Relaxed structures from a DFT study of the intrinsic stacking fault on (111) in a random fcc Cu0.917Pt0.083 alloy

They can include metastable forms and reference structures, such as a clean host or a free molecule. Learned potentials proposed many of the starting structures, and made any amorphous part.

The alloy (Cu66Pt6), relaxed in r2SCAN:
72
Lattice="7.6704 -4.4285 0 0 8.857 0 -1.2784 0.7381 12.5407" pbc="T T T"
Cu 3.826 -0.768 1.043
Cu 2.517 5.885 1.016
Cu 5.12 5.882 1.029
Cu 6.405 -0.764 1.064
Cu -0.003 1.474 1.064
Cu 2.517 1.504 1.089
Pt 5.111 1.489 1.068
Cu 1.256 3.702 1.065
Cu 3.798 3.722 1.059
Cu 6.404 3.713 1.068
Cu 0.02 5.908 1.059
Cu 1.261 8.112 1.086
Cu 6.425 -2.234 3.121
Cu 2.54 0.023 3.142
Cu 1.27 2.218 3.139
Cu -0.004 4.436 3.149
Cu 5.121 4.377 3.148
Pt 3.803 6.602 3.118
Cu 0.004 8.852 3.141
Cu 5.131 0.021 3.178
Cu 3.808 2.222 3.193
Cu 6.408 2.229 3.193
Cu 2.514 4.388 3.156
Cu 1.235 6.642 3.156
Cu 1.313 0.729 5.174
Cu 2.559 2.949 5.24
Cu 0.055 2.991 5.188
Cu 6.395 5.109 5.188
Cu 1.286 5.183 5.24
Cu 0.01 7.385 5.239
Pt 5.151 -1.459 5.297
Cu 3.832 0.772 5.253
Cu 6.43 0.785 5.262
Cu 5.111 2.942 5.251
Cu 3.824 5.114 5.271
Cu 2.531 7.387 5.265
Pt 0.04 1.46 7.257
Cu 2.605 1.474 7.318
Cu 5.119 1.479 7.333
Cu 6.377 3.645 7.316
Cu 1.318 3.737 7.313
Cu 3.831 3.672 7.331
Cu 0.024 5.929 7.333
Cu 2.559 5.907 7.333
Cu 1.309 8.087 7.318
Cu 3.833 -0.73 7.372
Cu 6.433 -0.666 7.36
Cu 5.077 5.85 7.355
Cu 2.57 -0.006 9.383
Cu 5.099 0.034 9.426
Cu 3.841 2.214 9.405
Cu 6.387 2.199 9.403
Cu 1.323 2.267 9.386
Cu 2.567 4.448 9.408
Cu 5.088 4.386 9.42
Cu 0.028 4.48 9.426
Cu 1.285 6.643 9.412
Cu 3.797 6.643 9.427
Cu -0.016 8.797 9.39
Pt 6.369 -2.196 9.47
Pt 1.265 0.74 11.489
Cu 3.862 0.727 11.474
Cu 6.39 0.743 11.512
Cu 5.118 2.946 11.471
Cu 2.561 3.001 11.467
Cu 6.346 5.139 11.548
Cu 1.275 5.177 11.499
Cu 3.827 5.164 11.508
Cu -0.03 7.346 11.487
Cu 2.563 7.348 11.497
Cu 5.092 -1.472 11.556
Cu -0.002 3.009 11.55

The alloy (Cu66Pt6), relaxed in r2SCAN:
72
Lattice="7.6704 -4.4285 0 0 8.857 0 0 -1.4762 12.5402" pbc="T T T"
Cu 6.392 -3.673 1.029
Pt 6.385 0.725 1.045
Cu 5.094 2.965 0.993
Cu 1.304 5.149 1.042
Cu 3.81 5.17 1.001
Cu 2.53 -1.498 1.074
Cu 5.079 -1.503 1.061
Cu 3.803 0.741 1.083
Cu 1.263 0.751 1.091
Cu 0.022 2.929 1.072
Cu 2.565 2.955 1.061
Cu 0.006 7.401 1.054
Cu 3.8 -2.199 3.137
Cu 6.407 -2.183 3.133
Cu 0.031 -0.003 3.128
Cu 2.554 -0.012 3.141
Cu 2.511 4.43 3.149
Pt 5.081 4.404 3.11
Cu 1.271 6.634 3.133
Cu 5.091 -0.018 3.184
Cu 1.288 2.222 3.154
Cu 3.806 2.171 3.158
Cu 6.401 2.175 3.179
Cu 0.009 4.424 3.186
Cu 2.581 -1.493 5.182
Cu 5.106 -1.451 5.239
Cu 3.839 0.732 5.241
Cu 6.387 0.724 5.249
Cu 1.337 0.775 5.198
Cu 2.57 2.967 5.238
Cu 1.285 5.167 5.239
Cu 0.004 7.328 5.201
Pt 6.427 -3.671 5.298
Cu 5.1 2.908 5.277
Cu 0.035 2.995 5.251
Cu 3.808 5.169 5.266
Pt 1.313 -0.754 7.271
Cu 3.881 -0.741 7.31
Cu 6.396 -0.734 7.323
Cu 7.654 1.431 7.316
Cu 2.597 1.522 7.317
Cu 5.109 1.461 7.326
Cu 1.3 3.711 7.323
Cu 3.834 3.693 7.338
Cu 2.583 5.872 7.319
Cu 5.103 -2.941 7.369
Cu 0.038 1.549 7.357
Cu 6.353 3.644 7.358
Cu 3.841 -2.216 9.382
Cu 6.371 -2.171 9.413
Cu 2.604 0.048 9.396
Cu 5.119 0.005 9.393
Cu 3.851 2.231 9.409
Cu 6.368 2.178 9.416
Cu 1.312 2.264 9.419
Cu 0 4.415 9.395
Cu 2.56 4.427 9.411
Cu 5.069 4.44 9.43
Cu 1.258 6.584 9.401
Pt 7.642 -4.4 9.478
Pt 2.549 -1.476 11.498
Cu 5.121 -1.479 11.458
Cu 6.392 0.744 11.457
Cu 3.853 0.772 11.48
Cu 0.018 2.944 11.464
Cu 7.63 2.931 11.546
Cu 2.568 2.955 11.49
Cu 5.112 2.963 11.488
Cu 1.258 5.124 11.492
Cu 3.831 5.144 11.5
Cu 6.36 -3.665 11.555
Cu 1.289 0.791 11.552

The alloy (Cu66Pt6), relaxed in r2SCAN:
72
Lattice="7.6704 -4.4285 0 0 8.857 0 1.2784 0.7381 12.5361" pbc="T T T"
Cu 5.078 -1.484 1.016
Pt 6.394 0.745 1.03
Cu 2.56 2.954 1.048
Cu 5.107 2.989 1.04
Cu 1.309 5.15 1.038
Cu 3.818 5.152 1.012
Cu 6.398 5.155 1.03
Cu 7.681 -1.503 1.061
Cu 1.267 0.739 1.092
Cu 3.812 0.765 1.086
Cu 7.693 2.972 1.053
Cu 2.547 7.351 1.08
Cu 7.701 -2.98 3.121
Cu 3.812 -0.709 3.141
Cu 6.393 -0.705 3.147
Cu 2.555 1.481 3.143
Cu 1.296 3.693 3.108
Cu 3.818 3.667 3.126
Cu 6.42 3.661 3.144
Cu 2.525 5.898 3.14
Pt 5.105 5.899 3.141
Cu 1.287 8.104 3.147
Cu 5.104 1.499 3.157
Cu 7.691 1.488 3.165
Pt 7.677 -1.471 5.247
Cu 1.282 0.686 5.195
Cu 3.858 0.734 5.187
Cu 6.381 0.774 5.237
Cu 7.672 2.941 5.236
Cu 2.601 2.98 5.194
Cu 5.119 2.954 5.231
Cu 1.303 5.202 5.242
Cu 2.556 7.377 5.231
Cu 5.082 -1.461 5.272
Cu 6.383 5.122 5.273
Cu 3.829 5.169 5.272
Cu 7.631 -2.997 7.345
Cu 3.853 -0.773 7.322
Pt 2.588 1.458 7.276
Cu 5.157 1.476 7.316
Cu 7.671 1.479 7.319
Cu 3.869 3.728 7.325
Cu 6.389 3.675 7.325
Cu 1.301 3.752 7.34
Cu 2.566 5.919 7.328
Cu 5.11 5.903 7.34
Cu 1.257 8.072 7.316
Cu 6.379 -0.728 7.357
Cu 6.343 -2.207 9.417
Cu 2.533 -0.06 9.404
Cu 5.116 -0.005 9.379
Cu 7.645 0.04 9.403
Cu 6.396 2.22 9.393
Cu 3.878 2.256 9.407
Cu 5.125 4.44 9.41
Cu 7.642 4.395 9.413
Cu 2.584 4.472 9.416
Cu 1.271 6.629 9.399
Cu 3.832 6.635 9.41
Pt 1.241 2.241 9.474
Cu 5.108 -1.509 11.488
Cu 7.634 -1.46 11.545
Cu 1.241 0.716 11.545
Pt 3.834 0.73 11.509
Cu 6.404 0.737 11.451
Cu 2.564 2.994 11.548
Cu 5.137 2.989 11.493
Cu 7.669 2.97 11.456
Cu 1.298 5.151 11.46
Cu 3.848 5.163 11.492
Cu 6.388 5.172 11.49
Cu 2.54 7.336 11.491

The alloy (Cu66Pt6), relaxed in r2SCAN:
72
Lattice="7.6704 -4.4285 0 0 8.857 0 -1.2784 0.7381 12.5523" pbc="T T T"
Cu 5.067 -1.475 0.986
Pt 6.383 0.751 1.029
Cu 5.096 2.996 1.043
Cu 1.293 5.142 1.039
Cu 3.789 5.138 0.968
Cu 6.396 5.153 1.001
Cu 1.262 0.742 1.094
Cu 3.806 0.767 1.091
Cu 0 2.929 1.051
Cu 2.54 2.949 1.053
Cu 2.542 7.349 1.076
Cu 0.017 7.404 1.052
Cu 3.797 -0.705 3.147
Cu 6.383 -0.702 3.127
Cu 0.024 1.456 3.105
Cu 2.549 1.476 3.147
Cu 1.266 3.683 3.137
Cu 3.79 3.652 3.125
Cu 6.406 3.658 3.133
Cu 2.499 5.89 3.127
Pt 5.054 5.879 3.05
Cu 1.286 8.111 3.144
Cu 5.091 1.499 3.164
Cu 0.01 5.921 3.16
Pt 6.399 -2.186 5.217
Cu 2.561 0.005 5.236
Cu 5.093 0.048 5.237
Cu 1.337 2.23 5.198
Cu 3.845 2.221 5.226
Cu 6.397 2.215 5.231
Cu 2.557 4.432 5.221
Cu 5.097 4.388 5.231
Cu 0.029 4.476 5.232
Cu 1.283 6.637 5.226
Cu 3.792 6.653 5.239
Cu 0.029 8.808 5.198
Cu 3.846 -0.74 7.314
Cu 6.409 -0.685 7.339
Pt 0.098 1.426 7.35
Cu 2.639 1.475 7.314
Cu 5.131 1.486 7.316
Cu 6.392 3.639 7.32
Cu 1.332 3.726 7.324
Cu 3.847 3.692 7.314
Cu 0.015 5.905 7.322
Cu 2.567 5.896 7.32
Cu 5.087 5.882 7.332
Cu 1.329 8.056 7.315
Cu 2.557 0.003 9.374
Cu 5.085 0.04 9.394
Cu 3.848 2.231 9.399
Cu 6.391 2.197 9.409
Cu 1.345 2.269 9.445
Cu 2.577 4.445 9.411
Cu 5.094 4.4 9.41
Cu 0.027 4.47 9.417
Cu 1.278 6.628 9.407
Cu 3.792 6.657 9.405
Cu -0.014 8.778 9.438
Pt 6.365 -2.186 9.482
Cu 3.848 0.745 11.45
Cu 5.073 -1.455 11.539
Pt 1.28 0.733 11.528
Cu 6.404 0.722 11.468
Cu 2.583 2.995 11.517
Cu 5.114 2.976 11.463
Cu 1.28 5.156 11.486
Cu 3.834 5.174 11.485
Cu -0.016 7.329 11.511
Cu 2.548 7.347 11.476
Cu 0.005 2.993 11.561
Cu 6.359 5.142 11.551

The alloy (Cu66Pt6), relaxed in r2SCAN:
72
Lattice="7.6704 -4.4285 0 0 8.857 0 0 -1.4762 12.543" pbc="T T T"
Cu 6.396 -3.709 1.014
Cu 5.076 -1.484 0.996
Pt 6.387 0.746 1.047
Cu 5.093 2.986 1.04
Cu 1.299 5.148 1.039
Cu 3.801 5.137 0.992
Cu 2.548 -1.509 1.075
Cu 1.263 0.74 1.085
Cu 3.806 0.762 1.081
Cu 0.004 2.927 1.053
Cu 2.543 2.952 1.05
Cu 0.018 7.395 1.056
Pt 5.076 -2.974 3.081
Cu 1.288 -0.741 3.131
Cu 3.813 -0.707 3.131
Cu 0.032 1.463 3.109
Cu 2.553 1.484 3.131
Cu 1.276 3.698 3.128
Cu 3.797 3.655 3.133
Cu 6.406 3.652 3.13
Cu 2.511 5.899 3.134
Cu 6.401 -0.708 3.152
Cu 5.087 1.495 3.171
Cu 0.018 5.926 3.169
Cu 3.812 -2.199 5.24
Cu 0.011 -0.047 5.178
Cu 2.594 0.004 5.167
Cu 5.111 0.043 5.234
Cu 3.843 2.222 5.229
Cu 6.392 2.212 5.232
Cu 1.337 2.265 5.171
Cu 2.566 4.448 5.219
Cu 5.104 4.388 5.237
Cu 0.038 4.479 5.231
Cu 1.289 6.651 5.222
Pt 6.432 -2.19 5.269
Cu 6.36 -3.711 7.332
Cu 2.589 -1.503 7.304
Cu 3.89 0.746 7.312
Cu 6.408 0.741 7.319
Pt 1.321 0.756 7.252
Cu 5.117 2.947 7.314
Cu 7.664 2.916 7.292
Cu 2.598 3 7.309
Cu 1.295 5.18 7.307
Cu 3.835 5.168 7.307
Cu 5.11 -1.463 7.351
Cu 0.025 3.015 7.357
Cu 3.84 -2.224 9.379
Cu 6.369 -2.184 9.405
Cu 2.595 0.011 9.403
Cu 5.117 0.005 9.404
Cu 1.298 2.248 9.428
Cu 3.839 2.217 9.401
Cu 6.364 2.173 9.401
Cu 0.001 4.428 9.415
Cu 2.548 4.422 9.402
Cu 5.061 4.423 9.404
Cu 1.274 6.588 9.383
Pt 7.638 -4.447 9.468
Cu 6.355 -3.689 11.537
Pt 2.554 -1.491 11.51
Cu 5.127 -1.483 11.459
Cu 1.277 0.77 11.547
Cu 3.848 0.771 11.503
Cu 6.385 0.75 11.466
Cu 0.01 2.937 11.472
Cu 2.561 2.941 11.489
Cu 5.106 2.948 11.48
Cu 1.262 5.12 11.504
Cu 3.829 5.125 11.483
Cu 7.631 2.912 11.552

The alloy (Cu66Pt6), relaxed in r2SCAN:
72
Lattice="7.6704 -4.4285 0 0 8.857 0 1.2784 0.7381 12.5439" pbc="T T T"
Cu 5.076 -1.48 0.996
Cu 7.68 -1.497 1.045
Cu 2.537 2.947 1.041
Cu 7.689 2.975 1.048
Cu 3.782 5.139 1.005
Cu 1.296 5.156 1.044
Cu 6.398 5.156 1.012
Cu 1.264 0.746 1.077
Pt 6.387 0.748 1.054
Cu 3.808 0.759 1.087
Cu 5.087 2.981 1.05
Cu 2.55 7.352 1.071
Cu 7.703 -2.967 3.105
Cu 3.813 -0.71 3.132
Cu 2.552 1.482 3.128
Cu 6.404 3.649 3.125
Cu 1.28 3.695 3.126
Cu 3.793 3.653 3.136
Cu 2.508 5.903 3.141
Pt 5.077 5.882 3.079
Cu 1.286 8.115 3.126
Cu 6.405 -0.714 3.155
Cu 5.089 1.489 3.177
Cu 7.688 1.498 3.17
Cu 2.59 -0.007 5.167
Cu 5.111 0.034 5.237
Cu 7.709 0.047 5.229
Cu 3.839 2.213 5.223
Cu 6.392 2.208 5.232
Cu 1.334 2.255 5.172
Cu 2.562 4.444 5.224
Cu 5.101 4.382 5.235
Cu 7.674 4.371 5.171
Cu 1.286 6.648 5.225
Cu 3.811 6.648 5.244
Pt 6.429 -2.198 5.271
Pt 1.313 0.722 7.243
Cu 7.708 -1.404 7.336
Cu 3.884 0.731 7.302
Cu 6.405 0.744 7.309
Cu 5.109 2.939 7.304
Cu 7.66 2.913 7.304
Cu 2.593 2.993 7.296
Cu 6.354 5.11 7.323
Cu 1.298 5.188 7.307
Cu 3.836 5.159 7.312
Cu 2.587 7.347 7.301
Cu 5.112 -1.475 7.351
Pt 7.641 -2.93 9.448
Cu 3.837 -0.758 9.37
Cu 6.374 -0.694 9.406
Cu 2.593 1.493 9.378
Cu 5.134 1.489 9.365
Cu 7.683 1.486 9.386
Cu 1.304 3.74 9.403
Cu 3.836 3.691 9.4
Cu 6.366 3.655 9.401
Cu 2.564 5.9 9.394
Cu 5.065 5.891 9.406
Cu 1.295 8.086 9.411
Cu 5.113 -1.519 11.476
Cu 7.666 -1.447 11.532
Cu 1.253 0.732 11.54
Pt 3.838 0.73 11.503
Cu 6.418 0.748 11.455
Cu 2.536 2.976 11.492
Cu 5.118 2.98 11.501
Cu 7.67 2.97 11.465
Cu 3.817 5.145 11.49
Cu 1.288 5.168 11.468
Cu 6.356 5.152 11.532
Cu 2.547 7.341 11.496

The alloy (Cu66Pt6), relaxed in r2SCAN:
72
Lattice="7.6709 -4.4288 0 0 8.8576 0 -1.2785 0.7381 12.552" pbc="T T T"
Cu -0.013 1.464 1.016
Cu 2.587 1.462 1.012
Cu 1.325 3.659 1.007
Cu 3.85 3.701 1.05
Cu 5.122 -2.95 1.058
Cu 6.388 -0.779 1.064
Cu 1.32 -0.705 1.052
Cu 3.858 -0.741 1.05
Cu 5.102 1.466 1.084
Cu 6.383 3.73 1.098
Pt 0.063 5.887 1.143
Cu 2.625 5.917 1.05
Cu 3.853 -2.205 3.148
Cu 2.596 -0.027 3.128
Cu 5.115 -0.013 3.146
Pt 1.277 2.188 3.127
Cu 3.87 2.216 3.128
Cu 2.581 4.459 3.113
Cu -0.035 8.82 3.144
Cu 6.355 -2.241 3.155
Cu 6.368 2.217 3.199
Cu -0.044 4.396 3.197
Cu 5.1 4.43 3.15
Cu 1.326 6.697 3.196
Cu 5.121 -1.477 5.236
Cu 1.22 0.664 5.194
Cu 3.859 0.721 5.183
Cu 2.594 2.96 5.202
Cu 5.109 2.958 5.228
Cu 3.866 5.19 5.23
Cu 6.364 5.15 5.241
Cu 2.587 -1.445 5.256
Cu 6.355 0.726 5.254
Cu -0.033 2.91 5.284
Pt 1.277 5.178 5.273
Cu -0.046 7.391 5.259
Pt 2.494 1.434 7.242
Cu 5.109 -2.939 7.319
Cu 3.856 -0.768 7.328
Cu 6.382 -0.745 7.339
Cu -0.069 1.45 7.339
Cu 5.133 1.462 7.286
Cu 3.831 3.735 7.282
Cu 6.366 3.691 7.325
Cu 1.229 8.069 7.334
Cu 1.241 3.699 7.384
Cu -0.03 5.905 7.378
Cu 2.574 5.924 7.374
Cu 3.838 -2.202 9.418
Cu 6.384 -2.202 9.414
Cu 2.531 -0.045 9.427
Cu 5.135 -0.029 9.418
Cu 1.22 2.214 9.436
Pt 3.814 2.225 9.387
Cu 6.428 2.213 9.391
Cu -0.005 4.432 9.437
Cu 2.531 4.481 9.433
Cu 5.117 4.492 9.376
Cu 1.279 6.644 9.431
Cu -0.011 8.853 9.419
Cu 6.424 -3.633 11.497
Cu 2.573 -1.467 11.507
Cu 5.118 -1.464 11.505
Cu 1.287 0.739 11.503
Cu 3.827 0.71 11.53
Cu 6.42 0.711 11.5
Cu 0.003 2.956 11.499
Cu 2.525 2.973 11.532
Pt 5.144 3.001 11.521
Cu 1.293 5.179 11.513
Cu 3.826 5.225 11.517
Cu 0.062 7.398 11.497

The alloy (Cu66Pt6), relaxed in r2SCAN:
72
Lattice="7.6709 -4.4288 0 0 8.8576 0 0 -1.4763 12.541" pbc="T T T"
Cu 2.599 -1.451 1
Cu 5.12 -1.488 1.047
Cu 7.648 -1.498 1.044
Cu 1.28 0.773 1.012
Cu 3.857 0.751 1.024
Pt 1.292 5.17 1.036
Cu 3.882 5.161 1.042
Cu 6.404 -3.679 1.053
Cu 6.367 0.721 1.097
Cu 2.587 2.936 1.051
Cu 5.13 2.974 1.099
Cu 0.035 7.451 1.12
Cu 3.846 -2.253 3.126
Cu 6.374 -2.222 3.139
Pt 2.544 -0.012 3.137
Cu 5.143 -0.011 3.137
Cu 1.235 2.231 3.117
Cu 3.875 2.234 3.123
Cu 2.566 4.429 3.15
Cu 7.628 -4.413 3.174
Cu 7.645 -0.017 3.175
Cu 6.393 2.217 3.163
Cu 5.12 4.436 3.157
Cu 1.244 6.609 3.184
Cu 6.385 -3.695 5.247
Cu 2.501 -1.541 5.217
Cu 5.121 -1.503 5.188
Cu 7.626 -1.496 5.234
Cu 3.874 0.734 5.217
Cu 6.389 0.734 5.232
Cu 7.642 2.942 5.25
Cu 5.146 2.964 5.239
Cu 3.845 5.186 5.244
Cu 1.237 0.707 5.281
Pt 2.551 2.946 5.253
Cu 1.231 5.166 5.252
Cu 5.127 -2.99 7.322
Cu 7.66 -2.962 7.332
Cu 1.214 -0.756 7.337
Pt 3.782 -0.779 7.269
Cu 6.413 -0.757 7.29
Cu 5.116 1.513 7.295
Cu 7.65 1.475 7.322
Cu 6.389 3.698 7.332
Cu 2.511 5.854 7.33
Cu 2.523 1.482 7.375
Cu 1.248 3.686 7.357
Cu 3.852 3.7 7.357
Cu 3.816 -2.263 9.433
Cu 6.415 -2.256 9.409
Cu -0.001 0.013 9.418
Cu 2.508 0.011 9.442
Pt 5.114 0.005 9.418
Cu 1.275 2.216 9.418
Cu 3.82 2.26 9.422
Cu 6.413 2.266 9.393
Cu 0.044 4.429 9.387
Cu 2.564 4.425 9.407
Cu 5.119 4.433 9.413
Cu 1.277 6.649 9.406
Cu 6.398 -3.692 11.502
Cu 2.575 -1.456 11.492
Cu 5.119 -1.515 11.529
Cu 1.286 0.757 11.5
Cu 3.818 0.765 11.536
Cu 0.009 2.915 11.465
Cu 2.583 2.955 11.465
Cu 5.118 2.996 11.503
Cu 1.347 5.207 11.458
Cu 3.859 5.165 11.491
Cu 0.043 7.439 11.494
Pt 6.455 0.778 11.57

The alloy (Cu66Pt6), relaxed in r2SCAN:
72
Lattice="7.6709 -4.4288 0 0 8.8576 0 1.2785 0.7381 12.5461" pbc="T T T"
Cu 5.129 -1.486 1.038
Cu 7.662 -1.507 1.041
Cu 1.27 0.745 0.993
Cu 3.859 0.726 1.013
Cu 2.576 2.952 0.997
Pt 1.285 5.183 1.037
Cu 3.873 5.183 1.035
Cu 6.399 5.168 1.039
Cu 2.592 7.422 1.038
Cu 6.368 0.705 1.091
Cu 5.107 2.97 1.09
Cu 7.695 3.016 1.116
Cu 7.637 -2.96 3.131
Cu 3.866 -0.768 3.126
Cu 6.4 -0.754 3.137
Pt 2.546 1.475 3.114
Cu 5.142 1.464 3.137
Cu 3.851 3.714 3.102
Cu 6.388 3.698 3.148
Cu 2.564 5.93 3.138
Cu 5.137 5.915 3.107
Cu 7.656 1.491 3.171
Cu 1.254 3.713 3.173
Cu 1.262 8.105 3.155
Cu 5.136 -1.457 5.232
Cu 7.671 -1.483 5.24
Cu 3.801 0.694 5.204
Cu 6.408 0.713 5.197
Cu 5.127 2.926 5.184
Cu 7.657 2.954 5.231
Cu 1.245 5.167 5.245
Cu 6.422 5.175 5.238
Cu 2.518 7.393 5.239
Cu 1.244 0.722 5.264
Cu 2.528 2.925 5.275
Pt 3.837 5.17 5.25
Cu 7.663 -2.95 7.338
Cu 3.794 -0.79 7.323
Cu 6.409 -0.779 7.323
Pt 5.06 1.434 7.27
Cu 2.496 1.457 7.336
Cu 7.694 1.459 7.296
Cu 1.268 3.683 7.331
Cu 6.387 3.727 7.292
Cu 1.256 8.112 7.327
Cu 3.802 3.698 7.367
Cu 2.532 5.907 7.364
Cu 5.131 5.917 7.367
Cu 6.395 -2.213 9.425
Cu 5.094 -0.05 9.433
Cu 2.557 0.002 9.406
Cu 7.693 -0.044 9.411
Cu 1.276 2.223 9.411
Cu 3.786 2.223 9.437
Pt 6.396 2.216 9.415
Cu 2.552 4.428 9.417
Cu 5.096 4.471 9.419
Cu 7.688 4.476 9.4
Cu 1.323 6.639 9.4
Cu 3.84 6.642 9.413
Cu 5.129 -1.471 11.501
Cu 7.678 -1.485 11.501
Cu 6.394 0.697 11.527
Cu 1.313 0.787 11.491
Cu 3.851 0.751 11.494
Cu 2.557 2.96 11.489
Cu 5.089 2.972 11.523
Cu 1.284 5.122 11.476
Cu 3.853 5.171 11.465
Cu 6.385 5.207 11.509
Cu 2.622 7.425 11.47
Pt 7.721 2.986 11.58

The alloy (Cu66Pt6), relaxed in r2SCAN:
72
Lattice="7.6709 -4.4288 0 0 8.8576 0 -1.2785 0.7381 12.539" pbc="T T T"
Cu 2.596 -1.433 1.036
Cu 1.274 0.746 1.004
Cu 3.868 0.726 1.02
Cu -0.017 2.92 1.034
Cu 2.577 2.953 1.001
Pt 1.288 5.184 1.034
Cu 3.875 5.179 1.039
Cu 6.391 5.161 1.045
Cu 5.13 -1.498 1.051
Cu 6.373 0.704 1.103
Cu 5.112 2.969 1.101
Cu 0.024 7.44 1.118
Cu 5.128 -2.956 3.133
Cu 3.878 -0.761 3.125
Cu 6.388 -0.756 3.145
Cu -0.043 1.458 3.117
Pt 2.564 1.472 3.113
Cu 1.226 3.692 3.125
Cu 3.872 3.721 3.111
Cu 2.587 5.955 3.126
Cu 1.27 8.101 3.144
Cu 5.159 1.471 3.155
Cu 6.396 3.694 3.16
Cu -0.01 5.916 3.178
Cu 3.856 -2.189 5.222
Cu 6.367 -2.216 5.224
Cu 2.556 -0.055 5.198
Cu 5.118 -0.008 5.229
Cu 1.191 2.211 5.196
Cu 3.885 2.207 5.217
Cu 6.403 2.22 5.237
Cu -0.058 4.432 5.236
Cu 5.15 4.435 5.232
Pt 2.544 4.451 5.225
Cu 1.253 6.671 5.236
Cu -0.011 8.856 5.233
Cu 3.842 -0.783 7.321
Cu 6.37 -0.747 7.318
Pt 2.497 1.437 7.265
Cu -0.073 1.47 7.321
Cu 5.147 1.459 7.295
Cu 1.22 3.709 7.345
Cu 3.855 3.715 7.328
Cu 6.39 3.687 7.32
Cu -0.011 5.896 7.321
Cu 5.103 5.907 7.327
Cu 1.238 8.07 7.324
Cu 2.55 5.916 7.355
Cu 6.384 -2.208 9.408
Cu 2.535 -0.053 9.433
Cu 5.131 -0.051 9.411
Cu 0.001 0.008 9.404
Cu 1.226 2.226 9.43
Pt 3.837 2.201 9.425
Cu 6.441 2.211 9.391
Cu -0.013 4.428 9.402
Cu 2.533 4.463 9.411
Cu 5.138 4.472 9.402
Cu 1.28 6.639 9.407
Cu 3.831 6.636 9.419
Cu 6.428 -3.643 11.497
Cu 2.572 -1.476 11.498
Cu 5.116 -1.493 11.497
Cu 3.838 0.688 11.538
Cu 6.4 0.694 11.467
Cu 1.295 0.753 11.489
Cu -0.001 2.959 11.481
Cu 2.529 2.97 11.525
Cu 1.293 5.168 11.454
Cu 3.823 5.203 11.502
Cu 0.063 7.427 11.461
Pt 5.159 2.983 11.576

The alloy (Cu66Pt6), relaxed in r2SCAN:
72
Lattice="7.6709 -4.4288 0 0 8.8576 0 0 -1.4763 12.5428" pbc="T T T"
Cu 6.391 -3.699 1.049
Cu 5.127 -1.503 1.045
Cu 7.656 -1.517 1.038
Cu 2.592 -1.439 1.032
Cu 1.272 0.737 1.002
Cu 3.866 0.724 1.008
Cu 2.578 2.948 0.995
Pt 1.282 5.173 1.042
Cu 3.872 5.179 1.035
Cu 6.37 0.695 1.097
Cu 5.105 2.971 1.094
Cu 0.014 7.432 1.114
Cu 7.639 -2.973 3.13
Cu 5.129 -2.948 3.132
Cu 1.258 -0.761 3.139
Cu 3.874 -0.761 3.111
Cu 6.392 -0.759 3.136
Pt 2.565 1.466 3.105
Cu 5.156 1.476 3.136
Cu 1.232 3.683 3.142
Cu 3.866 3.729 3.104
Cu 2.581 5.956 3.13
Cu 7.652 1.484 3.178
Cu 6.386 3.697 3.158
Cu 7.651 -4.435 5.226
Cu 3.859 -2.179 5.211
Cu 6.401 -2.218 5.219
Cu 2.513 -0.045 5.187
Cu 5.139 -0.009 5.173
Cu 7.633 -0.003 5.232
Cu 1.249 2.189 5.249
Cu 3.877 2.248 5.183
Cu 6.395 2.226 5.23
Pt 2.552 4.458 5.232
Cu 5.146 4.455 5.226
Cu 1.24 6.671 5.237
Pt 3.789 0.757 7.235
Cu 6.386 -3.692 7.314
Cu 2.52 -1.507 7.314
Cu 5.123 -1.514 7.275
Cu 7.659 -1.483 7.318
Cu 1.219 0.73 7.316
Cu 6.413 0.749 7.29
Cu 5.126 2.994 7.311
Cu 7.653 2.959 7.32
Cu 3.849 5.18 7.346
Cu 2.514 2.985 7.353
Cu 1.25 5.183 7.351
Cu 7.662 -4.433 9.41
Cu 3.812 -2.263 9.414
Cu 6.41 -2.272 9.406
Cu 2.506 -0.008 9.418
Pt 5.107 -0.042 9.413
Cu 1.271 2.206 9.401
Cu 3.812 2.248 9.417
Cu 6.412 2.247 9.398
Cu 0.04 4.417 9.399
Cu 2.561 4.434 9.41
Cu 5.113 4.422 9.415
Cu 1.276 6.65 9.412
Cu 6.396 -3.714 11.502
Cu 2.573 -1.467 11.487
Cu 5.119 -1.536 11.539
Cu 1.276 0.734 11.485
Cu 3.807 0.75 11.517
Cu 0.009 2.896 11.469
Cu 2.568 2.952 11.46
Cu 5.101 2.982 11.501
Cu 1.337 5.205 11.475
Cu 3.849 5.164 11.497
Cu 0.029 7.418 11.506
Pt 6.434 0.755 11.58
